Relaxed structures: amorphous SiO2/HfO2 with an oxide layer of 50% Sr and 50% Tc

Each slab has the added oxide between SiO2 below and HfO2 above. Learned potentials melted, quenched and relaxed it. DFT then relaxed only its middle, for up to 12 steps.

A slab (Hf24O114Si24Sr4Tc4), relaxed in r2SCAN:
170
Lattice="10.5 0 0 0 10.5 0 0 0 31" pbc="T T F"
O 0.204 5.249 5.359
O 2.096 7.242 5.492
O 9.776 2.42 5.614
O 10 7.893 5.714
O 7.37 8.236 5.697
O 7.091 1.838 5.759
O 4.869 7.239 5.828
O 8.949 10.359 5.823
Si 0.604 6.722 5.979
Si 8.625 1.405 6.245
Si 10.411 3.842 6.196
Si 3.409 7.758 6.337
Si 8.78 8.806 6.296
O 4.255 3.054 6.364
O 3.461 9.398 6.361
Si 6.324 7.329 6.55
Si 5.748 2.313 6.647
O 7.015 5.874 6.739
O 1.421 3.504 6.778
O 9.135 4.276 7.108
O 5.224 0.851 7.168
Si 2.862 2.906 7.285
Si 3.783 0.12 7.392
O 2.651 1.291 7.355
O 6.499 3.457 7.519
Si 7.624 4.631 7.563
O 0.657 6.54 7.597
O 3.221 7.095 7.815
O 8.755 1.414 7.888
O 8.639 8.682 7.944
O 6.136 8.044 8.013
Si 1.826 6.92 8.638
O 3.176 3.6 8.744
Si 7.291 8.768 8.903
O 3.758 9.966 8.853
O 7.843 4.937 9.126
O 7.026 10.352 9.151
Si 8.063 1.074 9.313
O 1.617 8.36 9.349
O 1.98 5.732 9.729
O 7.267 2.379 9.858
Si 2.759 9.339 9.975
Si 3.051 4.551 10.083
O 7.749 7.989 10.179
Si 7.698 3.873 10.341
O 9.136 0.587 10.423
O 4.404 5.353 10.585
O 1.97 0.007 10.764
O 9.114 3.706 11.082
O 3.556 8.453 11.117
O 2.508 3.611 11.282
O 6.621 4.384 11.44
Si 5.583 5.593 11.707
Si 7.753 7.899 11.787
O 6.314 7.024 11.905
Si 8.953 0.238 12.009
Si 1.54 0.094 12.329
O 7.874 9.533 12.255
O 8.969 7.134 12.387
O 10.454 10.41 12.538
Si 9.252 3.164 12.624
O 8.569 1.666 12.737
Si 1.984 3.078 12.742
Si 3.162 8.148 12.669
O 0.364 3.253 12.792
O 2.182 1.462 12.892
O 2.483 6.622 12.979
O 2.193 9.338 13.139
O 4.934 5.263 13.203
Sr 0.05 5.878 13.351
O 8.652 4.239 13.622
O 4.37 7.786 13.684
O 2.587 3.902 13.945
Si 3.822 6.214 13.971
Sr 6.624 3.868 14.773
O 9.278 7.262 15.41
O 7.517 0.231 15.499
O 8.948 2.46 15.509
O 3.687 5.847 15.519
O 6.246 8.369 15.593
O 0.28 5.079 16.03
O 3.234 8.281 16.144
Sr 2.654 3.737 16.352
O 5.25 2.995 16.538
Tc 6.677 9.688 16.519
Tc 9.432 6.024 16.564
O 7.969 5.086 16.654
O 9.863 0.202 16.846
Tc 9.282 1.771 17.023
O 5.276 0.054 17.135
Tc 3.691 7.167 17.311
O 5.335 6.747 17.431
O 0.075 2.668 17.669
O 7.661 9.182 17.886
O 7.737 1.867 17.965
O 2.604 5.837 17.955
Hf 5.17 1.981 18.113
O 9.619 6.652 18.142
O 3.257 2.308 18.267
O 3.508 8.2 18.72
Sr 7.472 5.489 19.269
O 6.01 3.265 19.61
O 6.297 0.459 19.843
O 8.823 3.67 19.84
O 1.178 0.349 19.925
O 3.667 0.388 19.922
O 8.912 0.45 19.918
O 1.067 3.844 19.903
O 6.561 7.614 19.888
O 1.312 7.441 19.993
Hf 2.248 5.53 20.077
Hf 7.584 9.337 20.063
Hf 2.48 2.133 20.208
Hf 7.772 2.082 20.264
O 3.522 3.96 20.262
Hf 2.427 9.244 20.257
O 3.858 6.291 20.954
O 9.265 5.793 21.198
O 9.208 8.868 21.187
Hf 10.328 0.403 21.425
Hf 5.113 3.784 21.44
Hf 10.177 3.903 21.363
Hf 5.012 0.355 21.461
Hf 10.441 7.315 21.499
Hf 5.351 7.382 21.477
O 3.995 9.007 21.533
O 3.916 2.07 21.732
O 9.157 2.111 21.793
O 1.169 2.077 21.88
O 6.449 2.16 21.912
O 6.286 5.508 21.853
O 1.239 5.577 21.911
O 1.206 9.196 21.945
O 6.538 9.278 21.891
O 0.039 0.371 23.573
O 5.287 0.37 23.574
O 0.038 3.869 23.57
O 5.287 3.87 23.576
O 0.037 7.376 23.572
O 5.288 7.369 23.572
O 2.566 0.374 23.767
O 7.816 0.368 23.773
O 2.566 3.873 23.769
O 7.814 3.867 23.769
O 2.565 7.375 23.764
O 7.815 7.371 23.77
Hf 1.452 2.123 24.055
Hf 6.7 2.117 24.059
Hf 1.452 5.625 24.052
Hf 6.701 5.619 24.057
Hf 1.449 9.124 24.053
Hf 6.701 9.12 24.058
Hf 4.035 0.371 25.159
Hf 9.289 0.369 25.161
Hf 4.037 3.872 25.16
Hf 9.288 3.868 25.156
Hf 4.035 7.373 25.156
Hf 9.288 7.372 25.158
O 0.083 2.123 25.529
O 5.332 2.12 25.532
O 0.084 5.624 25.526
O 5.334 5.624 25.532
O 0.079 9.124 25.528
O 5.326 9.12 25.526
O 2.89 2.124 25.584
O 8.141 2.12 25.586
O 2.891 5.625 25.579
O 8.143 5.619 25.581
O 2.885 9.124 25.583
O 8.136 9.12 25.591

A slab (Hf24O114Si24Sr4Tc4), relaxed in r2SCAN:
170
Lattice="10.5 0 0 0 10.5 0 0 0 31" pbc="T T F"
O 7.592 0.254 5.418
O 5.003 0.852 5.409
O 8.409 8.034 5.423
O 10.147 10.115 5.644
O 2.281 0.068 5.695
O 7.334 5.437 5.795
O 4.732 4.597 5.858
Si 8.635 9.6 5.946
O 6.743 2.852 5.964
Si 6.46 1.243 6.079
O 2.041 4.934 6.132
Si 3.574 0.929 6.207
O 3.147 2.494 6.162
O 9.927 5.965 6.229
Si 8.407 6.592 6.254
Si 6.264 4.363 6.413
Si 3.355 4.049 6.547
Si 0.918 10.482 6.593
Si 0.693 5.272 7
O 0.814 1.424 7.315
O 8.428 9.501 7.555
O 3.861 0.274 7.682
O 6.341 0.931 7.671
O 0.218 3.897 7.664
O 7.872 6.981 7.746
O 0.94 9.397 7.797
O 5.873 8.886 7.862
O 6.105 4.55 8.045
O 3.555 4.084 8.172
O 1.153 6.205 8.227
Si 7.405 8.448 8.251
Si 5.293 10.36 8.323
Si 0.314 2.493 8.405
O 9.287 2.164 8.799
Si 4.897 4.13 9.086
Si 1.437 9.209 9.323
O 1.384 2.604 9.581
Si 1.102 6.397 9.802
O 2.019 7.801 9.825
O 7.79 8.661 9.811
O 5.076 2.748 9.867
O 5.202 10.317 9.941
O 4.794 5.349 10.157
O 1.266 10.337 10.328
Si 8.834 2.115 10.387
O 10.169 6.895 10.354
O 1.409 5.02 10.581
O 8.896 0.522 10.783
O 7.408 2.71 10.871
Si 1.067 3.453 10.938
Si 8.273 9.532 11.099
O 9.96 3 11.181
Si 5.834 2.697 11.31
Si 5.458 10.307 11.569
Si 4.952 5.494 11.779
O 9.452 8.763 11.931
O 6.923 9.751 11.924
Si 10.006 7.2 11.963
O 5.415 1.353 12.07
O 1.847 2.893 12.163
O 5.274 3.919 12.236
O 6.278 6.329 12.154
O 3.58 6.115 12.362
O 4.407 9.456 12.413
Sr 0.595 0.698 12.505
O 8.895 6.209 12.559
O 0.978 7.025 12.623
Si 7.443 6.288 13.327
Si 2.414 6.657 13.44
O 2.557 0.359 13.695
Si 3.498 9.605 13.774
O 8.975 0.582 13.911
O 7.484 7.8 14.04
O 2.849 8.137 13.986
Sr 2.852 3.119 14.224
O 7.148 5.351 14.552
O 2.289 5.567 14.573
O 0.519 2.011 14.876
O 4.468 9.88 15.132
Tc 9.599 1.153 15.418
O 5.209 6.986 15.69
Tc 6.84 7.428 15.764
O 8.417 2.147 16.173
O 9.957 10.284 16.33
O 6.903 9.001 16.37
O 2.776 3.176 16.593
O 2.403 10.329 16.822
O 7.747 6.494 16.862
Tc 4.054 10.109 16.907
Sr 7.106 4.063 17.203
Sr 2.913 6.122 17.155
O 4.884 1.03 17.413
O 4.972 5.049 17.64
O 4.434 8.566 17.564
O 0.467 1.885 17.744
O 0.772 4.58 17.716
Tc 1.755 3.099 17.98
O 2.79 2.045 19.044
O 8.572 3.739 19.234
O 2.78 4.376 19.177
O 5.817 3.179 19.396
O 0.931 6.82 19.368
O 6.173 6.838 19.445
O 0.971 10.106 19.431
O 3.706 10.155 19.403
O 8.943 6.818 19.527
O 3.658 6.896 19.477
O 6.193 10.213 19.46
O 8.98 10.18 19.496
Hf 4.919 5.155 19.596
Hf 10.336 1.268 19.804
Hf 5.003 1.365 19.785
O 0.58 3.208 19.801
Hf 10.176 5.108 19.782
Hf 5.043 8.493 19.867
Hf 10.252 8.468 19.904
Hf 7.511 3.32 20.919
Hf 2.264 3.311 21.023
Hf 2.31 6.714 20.983
Hf 7.553 6.75 20.997
Hf 2.364 10.203 20.967
Hf 7.603 10.262 20.986
O 6.424 5.009 21.119
O 6.479 1.505 21.188
O 1.226 1.378 21.273
O 8.987 1.581 21.326
O 1.111 5.077 21.291
O 1.214 8.469 21.313
O 6.483 8.521 21.309
O 3.774 1.563 21.389
O 3.697 4.963 21.414
O 8.955 5.015 21.451
O 3.761 8.54 21.456
O 9 8.522 21.482
O 2.597 3.272 23.098
O 7.846 3.275 23.109
O 2.595 6.776 23.102
O 7.842 6.778 23.115
O 2.593 10.267 23.098
O 7.84 10.271 23.111
O 5.126 3.271 23.299
O 10.373 3.273 23.303
O 5.125 6.771 23.296
O 10.371 6.773 23.303
O 5.122 10.269 23.304
O 10.369 10.268 23.307
Hf 4.013 1.52 23.581
Hf 9.261 1.521 23.593
Hf 4.011 5.021 23.581
Hf 9.259 5.022 23.596
Hf 4.008 8.519 23.584
Hf 9.255 8.521 23.597
Hf 1.351 3.269 24.686
Hf 6.596 3.27 24.693
Hf 1.346 6.77 24.689
Hf 6.59 6.77 24.696
Hf 1.349 10.267 24.688
Hf 6.594 10.269 24.696
O 0.204 1.521 25.115
O 2.644 1.517 25.052
O 5.449 1.522 25.115
O 7.891 1.522 25.064
O 0.203 5.023 25.117
O 2.644 5.016 25.055
O 5.447 5.023 25.112
O 7.89 5.018 25.07
O 0.202 8.518 25.119
O 2.644 8.523 25.062
O 5.447 8.517 25.115
O 7.891 8.525 25.076

A slab (Hf24O114Si24Sr4Tc4), relaxed in r2SCAN:
170
Lattice="10.5 0 0 0 10.5 0 0 0 31" pbc="T T F"
O 1.678 7.81 5.316
O 2.26 10.498 5.548
O 1.025 2.388 5.758
O 1.518 5.007 5.813
O 9.948 6.637 5.781
O 4.038 8.484 5.968
O 7.526 5.428 6.087
Si 1.042 6.544 6.097
Si 2.509 8.99 6.074
Si 2.102 1.363 6.423
O 3.497 2.172 6.413
O 5.216 6.1 6.448
O 5.747 3.474 6.488
Si 0.705 3.779 6.533
O 9.637 4.157 6.506
O 5.687 0.768 6.573
Si 9.001 5.64 6.635
Si 6.244 4.941 6.934
Si 4.978 2.168 7.028
Si 4.938 7.596 6.976
O 6.199 8.6 7.248
O 2.074 9.091 7.626
O 1.365 6.654 7.696
Si 6.011 10.142 7.715
O 1.629 1.094 7.972
O 0.963 3.523 8.135
O 8.922 6.267 8.127
O 4.189 7.248 8.344
O 7.383 0.137 8.383
O 9.574 1.588 8.432
O 6.573 4.87 8.541
Si 1.471 7.997 8.621
O 4.911 2.234 8.671
O 4.709 10.22 8.74
Si 0.591 2.062 8.775
O 10.448 8.305 9.049
O 3.351 4.978 9.197
Si 8.236 1.189 9.251
Si 9.286 7.215 9.387
O 7.433 2.552 9.521
Si 3.521 6.561 9.61
Si 4.672 1.018 9.71
O 8.062 8.183 9.845
Si 6.791 3.984 9.91
O 2.305 7.591 9.941
O 0.933 2.05 10.333
O 8.576 0.306 10.572
O 9.762 6.321 10.643
O 5.353 3.836 10.706
Si 3.885 4.541 10.698
O 3.46 1.161 10.806
O 5.769 0.94 10.923
O 7.851 4.639 10.927
Si 8.284 9.273 11.028
O 4.145 6.162 11.086
O 2.666 3.828 11.438
Si 1.224 2.993 11.65
O 10.47 4.036 11.552
Si 9.273 5.091 11.582
O 6.934 9.167 11.944
O 9.534 8.821 11.957
Tc 4.52 1.087 12.413
O 1.32 2.221 13.005
O 4.241 2.563 13.12
O 9.006 5.441 13.135
O 3.564 10.369 13.123
O 6.079 0.717 13.345
Si 6.865 9.775 13.436
Si 9.723 9.068 13.557
O 0.609 9.704 13.947
O 8.384 9.964 13.957
Sr 2.563 8.271 14.068
O 9.658 7.635 14.354
O 5.964 8.835 14.4
Si 8.816 6.217 14.54
O 7.211 6.598 14.644
O 3.675 5.862 14.682
Sr 1.353 1.22 15.071
O 7.482 3.09 15.458
Si 6.65 7.845 15.524
O 6.684 0.476 15.943
O 2.055 3.944 15.919
O 2.641 9.603 15.933
O 9.221 5.61 15.95
O 9.431 1.175 16.067
Tc 2.74 5.49 16.056
O 1.534 6.73 16.056
Tc 7.81 1.659 16.319
O 7.833 8.552 16.41
O 5.671 7.444 16.739
O 4.558 3.041 17.204
Sr 10.027 7.766 17.209
Sr 7.354 4.807 17.477
O 3.663 5.649 17.498
O 4.37 0.439 17.788
O 2.116 1.515 17.826
Hf 2.629 9.722 17.834
O 7.565 2.067 18.021
O 0.604 9.877 18.112
Hf 6.873 8.291 18.278
Tc 3.892 2.042 18.38
O 8.18 6.772 18.629
O 2.85 8.123 19.047
O 8.343 9.579 19.072
O 5.504 4.795 19.355
O 5.874 9.792 19.39
Hf 0.675 0.838 19.512
O 3.057 3.111 19.533
O 8.886 4.29 19.501
O 5.587 7.35 19.485
O 5.285 1.996 19.7
O 2.015 5.592 19.709
Hf 3.937 6.2 19.659
O 2.491 0.118 19.834
Hf 7.149 0.831 19.798
O 9.21 1.175 20.128
O 10.18 7.598 20.439
Hf 8.802 6.15 20.47
O 0.693 2.606 20.556
Hf 9.093 9.173 20.947
Hf 9.216 3.139 21.038
Hf 5.764 3.766 20.965
Hf 1.912 4.163 20.961
Hf 2.439 8.953 20.984
O 7.285 2.404 21.114
O 7.597 7.708 21.145
Hf 5.623 8.637 21.096
O 3.861 7.462 21.315
O 0.487 10.064 21.325
O 3.912 4.75 21.459
O 0.044 4.916 21.537
O 7.264 10.207 21.53
O 7.398 4.944 21.552
O 4.032 9.979 21.59
O 2.115 3.691 23.167
O 5.617 3.691 23.169
O 9.117 3.692 23.171
O 2.117 8.941 23.156
O 5.614 8.943 23.157
O 9.117 8.946 23.155
O 2.116 0.967 23.351
O 5.616 0.967 23.354
O 9.116 0.972 23.352
O 2.117 6.215 23.362
O 5.617 6.215 23.36
O 9.117 6.218 23.351
Hf 0.365 10.352 23.638
Hf 3.865 10.351 23.637
Hf 7.366 10.354 23.637
Hf 0.365 5.1 23.651
Hf 3.866 5.101 23.652
Hf 7.367 5.1 23.653
Hf 2.116 2.433 24.747
Hf 5.616 2.433 24.749
Hf 2.117 7.689 24.743
Hf 5.617 7.69 24.743
Hf 9.117 7.688 24.738
Hf 9.117 2.434 24.75
O 0.367 3.726 25.123
O 3.865 3.726 25.122
O 7.365 3.726 25.125
O 0.365 8.979 25.109
O 3.864 8.98 25.11
O 7.363 8.979 25.106
O 0.366 1.284 25.169
O 3.864 1.284 25.167
O 7.366 1.284 25.171
O 0.362 6.539 25.173
O 3.867 6.539 25.176
O 7.37 6.54 25.173

A slab (Hf24O114Si24Sr4Tc4), relaxed in r2SCAN:
170
Lattice="10.5 0 0 0 10.5 0 0 0 31" pbc="T T F"
O 0.426 2.668 5.29
O 3.056 2.138 5.412
O 5.72 2.302 5.355
O 8.345 2.953 5.442
O 6.562 4.777 5.92
Si 6.883 3.196 6.05
Si 4.426 1.811 6.203
Si 1.737 2.535 6.245
Si 9.728 3.36 6.15
O 4.343 6.039 6.245
O 10.031 4.957 6.275
O 3.531 8.483 6.323
O 1.696 6.511 6.423
O 4.562 0.267 6.579
Si 3.181 6.99 6.825
O 1.871 3.975 7.014
Si 5.746 5.693 6.969
Si 0.891 5.282 7.115
O 1.403 1.349 7.322
Si 4.098 9.515 7.446
O 6.633 6.939 7.457
O 4.299 2.592 7.626
O 6.863 2.815 7.645
O 9.836 2.84 7.704
O 9.449 0.381 8.179
Si 0.095 1.511 8.277
O 5.412 4.876 8.331
O 5.341 8.984 8.335
Si 5.512 3.273 8.445
O 3.284 7.019 8.459
O 7.892 8.933 8.507
O 2.936 9.624 8.597
O 0.522 5.616 8.654
Si 6.588 8.017 8.661
Si 8.453 10.242 9.27
Si 2.718 8.196 9.436
O 1.147 7.967 9.635
O 7.455 0.949 9.659
O 0.566 1.696 9.828
O 5.445 2.562 9.876
Si 0.487 6.518 9.96
O 6.436 7.431 10.137
O 9.519 6.845 10.543
O 9.084 9.724 10.643
Sr 3.598 0.613 10.845
Si 6.553 1.691 10.775
O 3.425 8.325 10.862
O 1.297 5.699 11.087
Si 0.633 1.98 11.471
O 7.288 2.872 11.626
O 5.763 0.659 11.658
O 6.5 5.375 11.666
Si 6.484 6.977 11.688
O 0.024 3.467 11.781
O 2.102 1.844 12.038
Si 9.389 7.167 12.141
Si 9.336 10.014 12.223
O 10.313 0.807 12.254
Si 0.634 4.861 12.334
O 4.717 3.563 12.38
Si 6.318 3.948 12.378
O 7.835 7.398 12.47
O 5.328 7.719 12.519
Si 3.76 8.191 12.507
O 10.118 8.554 12.633
O 9.96 5.861 12.914
O 3.584 9.676 13.051
O 2.956 7 13.223
O 8.165 10.166 13.25
O 1.756 4.669 13.446
O 6.399 3.878 14.017
Sr 5.888 0.153 14.073
Si 4.728 3.556 14.069
Si 2.667 5.76 14.267
Sr 2.199 0.925 14.426
O 4.328 2.143 14.646
O 3.999 4.898 14.629
O 0.06 2.9 14.956
Sr 9.153 8.918 15.243
O 1.89 6.311 15.525
O 0.606 10.284 15.8
O 7.343 10.289 16.015
O 4.187 9.842 16.055
Tc 10.316 3.135 16.619
O 10.389 4.827 16.996
O 8.743 2.473 17.08
O 10.366 7.943 17.156
O 1.061 2.321 17.386
Hf 1.352 6.493 17.462
Hf 7.537 0.775 17.607
O 6.086 2.477 17.615
O 5.829 5.227 17.637
O 2.425 8.265 17.59
Hf 0.743 9.645 17.613
O 4.839 7.817 17.69
Tc 4.094 9.31 17.681
O 2.666 0.031 18.24
O 2.652 5.284 18.205
O 5.64 10.319 18.248
O 9.333 10.441 18.152
Tc 5.896 3.888 18.613
O 4.486 3.729 19.62
O 7.544 0.855 19.736
O 7.289 3.911 19.652
O 0.954 6.723 19.658
O 0.647 9.303 19.892
O 0.64 1.231 19.996
O 0.922 3.962 20.013
O 7.657 8.564 20.048
O 4.091 9.164 19.97
O 4.177 1.215 20.153
Hf 2.404 5.336 20.186
Hf 9.471 0.1 20.261
O 4.285 6.287 20.333
Hf 5.771 0.032 20.393
Hf 2.398 0.18 20.38
Hf 0.716 7.863 21.345
Hf 0.603 2.763 21.45
O 9.2 6.813 21.541
Hf 4.095 7.769 21.48
O 9.265 1.577 21.578
Hf 4.233 2.705 21.595
Hf 7.669 2.895 21.595
Tc 7.771 7.79 21.587
O 6.467 6.72 21.692
O 6.048 1.506 21.753
O 2.385 1.597 21.805
O 2.303 6.777 21.808
O 2.668 4.087 21.928
O 5.979 9.176 21.94
O 2.348 9.275 21.901
O 9.33 9.28 21.91
O 5.919 3.989 22.025
O 9.341 4.018 22.014
O 0.678 2.865 23.627
O 4.18 2.866 23.624
O 7.688 2.863 23.627
O 0.677 8.117 23.616
O 4.179 8.118 23.617
O 7.683 8.113 23.619
O 0.677 0.144 23.811
O 4.182 0.144 23.813
O 7.681 0.141 23.808
O 0.676 5.391 23.819
O 4.177 5.39 23.82
O 7.68 5.39 23.819
Hf 2.425 4.276 24.11
Hf 5.928 4.278 24.111
Hf 9.428 4.273 24.114
Hf 2.428 9.529 24.097
Hf 5.93 9.527 24.1
Hf 9.429 9.523 24.097
Hf 0.678 1.608 25.206
Hf 4.181 1.612 25.206
Hf 7.681 1.606 25.206
Hf 0.677 6.865 25.203
Hf 4.176 6.866 25.203
Hf 7.679 6.863 25.205
O 2.429 0.462 25.625
O 5.933 0.462 25.629
O 9.427 0.457 25.627
O 2.43 2.903 25.581
O 5.928 2.904 25.58
O 9.429 2.9 25.589
O 2.425 5.716 25.633
O 5.928 5.718 25.633
O 9.426 5.714 25.636
O 2.425 8.157 25.569
O 5.925 8.158 25.575
O 9.428 8.155 25.575

A slab (Hf24O114Si24Sr4Tc4), relaxed in r2SCAN:
170
Lattice="10.5 0 0 0 10.5 0 0 0 31" pbc="T T F"
O 8.34 2.939 5.307
O 9.342 5.638 5.546
O 2.795 9.296 5.737
O 4.373 0.968 5.895
O 0.444 3.66 5.905
O 0.24 7.899 5.871
Si 9.357 4.074 5.993
O 2.63 5.498 6.011
O 7.881 7.636 6.268
O 5.598 9.187 6.317
O 5.832 3.13 6.435
Si 9.432 7.019 6.414
Si 4.148 9.952 6.442
O 2.979 3.093 6.512
Si 1.805 4.212 6.637
O 5.072 6.774 6.605
Si 1.552 8.604 6.61
Si 4.413 2.364 6.743
Si 7.42 2.819 6.715
Si 6.339 7.835 6.881
Si 3.541 6.37 7.06
O 8.438 3.956 7.391
O 2.469 7.542 7.475
O 0.802 9.751 7.473
O 7.462 1.465 7.649
O 9.897 6.681 7.954
O 3.784 10.035 8.035
O 1.189 4.68 8.094
O 4.423 2.023 8.332
O 3.766 5.393 8.335
O 6.7 7.83 8.459
Si 0.62 0.262 8.713
O 9.77 1.144 8.699
O 1.883 1.278 8.713
Si 3.447 0.871 8.896
Si 0.252 5.694 8.955
Si 8.202 1.289 9.103
O 9.821 4.699 9.854
Si 3.992 5.761 9.932
Si 6.68 7.176 9.93
O 7.713 0.016 9.994
O 0.942 6.697 10.008
O 7.95 2.537 10.073
O 5.583 6.006 10.112
O 0.658 9.963 10.063
O 8.113 6.526 10.209
O 3.999 0.586 10.398
O 3.358 7.169 10.495
O 3.346 4.567 10.8
Si 8.844 5.345 10.972
O 6.596 8.385 10.991
O 5.542 2.719 11.114
Si 1.895 7.257 11.196
Si 7.777 9.464 11.257
Si 7.111 2.946 11.387
O 9.271 8.876 11.409
Si 4.451 1.58 11.585
Si 0.211 9.66 11.585
O 7.725 4.401 11.681
O 1.41 8.607 11.908
O 3.083 2.281 12.034
Si 2.857 3.882 12.208
O 9.788 5.82 12.187
O 1.174 3.905 12.339
O 1.871 6.298 12.513
O 0.095 0.364 12.593
O 7.427 10.065 12.713
O 5.159 0.844 12.839
O 7.492 2.106 12.752
Si 0.641 5.353 12.935
Si 6.679 0.794 13.424
Sr 10.004 2.348 13.495
O 3.563 4.367 13.526
O 2.865 10.285 13.983
O 8.314 6.184 14.445
O 0.257 5.11 14.474
O 6.815 0.75 15.001
O 1.498 2.049 15.015
O 5.69 7.023 15.097
O 0.607 7.531 15.051
O 6.118 3.464 15.195
Tc 2.464 0.651 15.354
Tc 9.561 6.57 15.485
Sr 3.617 3.936 15.704
O 8.743 2.279 15.777
O 3.863 1.304 16.101
Tc 7.208 2.826 16.346
O 3.188 6.33 16.293
O 8.951 7.988 16.275
Hf 1.983 7.945 16.408
O 3.929 8.637 16.441
O 1.567 10.046 16.41
Tc 4.95 7.117 16.574
O 9.685 5.441 16.749
Sr 7.647 9.972 16.872
O 7.567 4.143 17.319
O 5.262 5.47 17.322
O 6.446 1.77 17.581
O 6.083 8.027 17.646
O 1.275 7.576 18.133
Sr 0.195 4.983 18.92
O 1.631 2.979 19.128
O 9.45 2.865 19.236
O 4.293 3.217 19.197
O 6.84 10.205 19.224
O 9.544 10.287 19.198
O 4.17 6.923 19.276
O 9.479 7.129 19.287
O 1.589 10.345 19.299
Hf 5.352 5.041 19.397
O 4.399 10.286 19.414
Hf 0.312 8.672 19.541
Hf 5.633 1.544 19.633
Hf 0.431 1.493 19.696
Hf 5.633 8.53 19.727
O 6.682 6.487 19.846
O 6.698 3.628 19.863
Hf 2.888 3.271 20.712
O 1.901 5.14 20.688
Hf 8.356 3.155 20.828
Hf 2.967 10.288 20.83
Hf 8.224 10.273 20.808
Hf 3.01 6.756 20.911
Hf 8.351 6.904 20.855
O 1.823 8.388 20.879
O 7.085 1.459 21.028
O 7.096 8.592 21.126
O 1.819 1.537 21.203
O 4.418 5.047 21.248
O 9.205 5.025 21.204
O 9.628 1.45 21.343
O 4.343 1.573 21.261
O 9.637 8.632 21.327
O 4.35 8.545 21.35
O 3.188 3.29 22.98
O 8.44 3.289 22.97
O 3.19 6.788 22.981
O 8.441 6.789 22.97
O 3.188 10.291 22.981
O 8.439 10.29 22.971
O 0.467 3.286 23.17
O 5.714 3.285 23.175
O 0.468 6.787 23.168
O 5.715 6.784 23.173
O 0.466 10.285 23.172
O 5.714 10.285 23.175
Hf 4.601 1.536 23.467
Hf 9.853 1.536 23.455
Hf 4.601 5.035 23.466
Hf 9.853 5.036 23.455
Hf 4.603 8.535 23.465
Hf 9.854 8.535 23.454
Hf 1.936 3.285 24.563
Hf 7.19 3.284 24.557
Hf 1.936 6.785 24.562
Hf 7.19 6.784 24.556
Hf 1.936 10.284 24.563
Hf 7.19 10.284 24.557
O 3.231 1.538 24.939
O 8.483 1.538 24.927
O 3.23 5.035 24.938
O 8.483 5.037 24.925
O 3.231 8.537 24.937
O 8.482 8.537 24.924
O 0.79 1.535 24.983
O 6.044 1.534 24.988
O 0.789 5.036 24.984
O 6.043 5.035 24.988
O 0.789 8.534 24.985
O 6.043 8.534 24.988
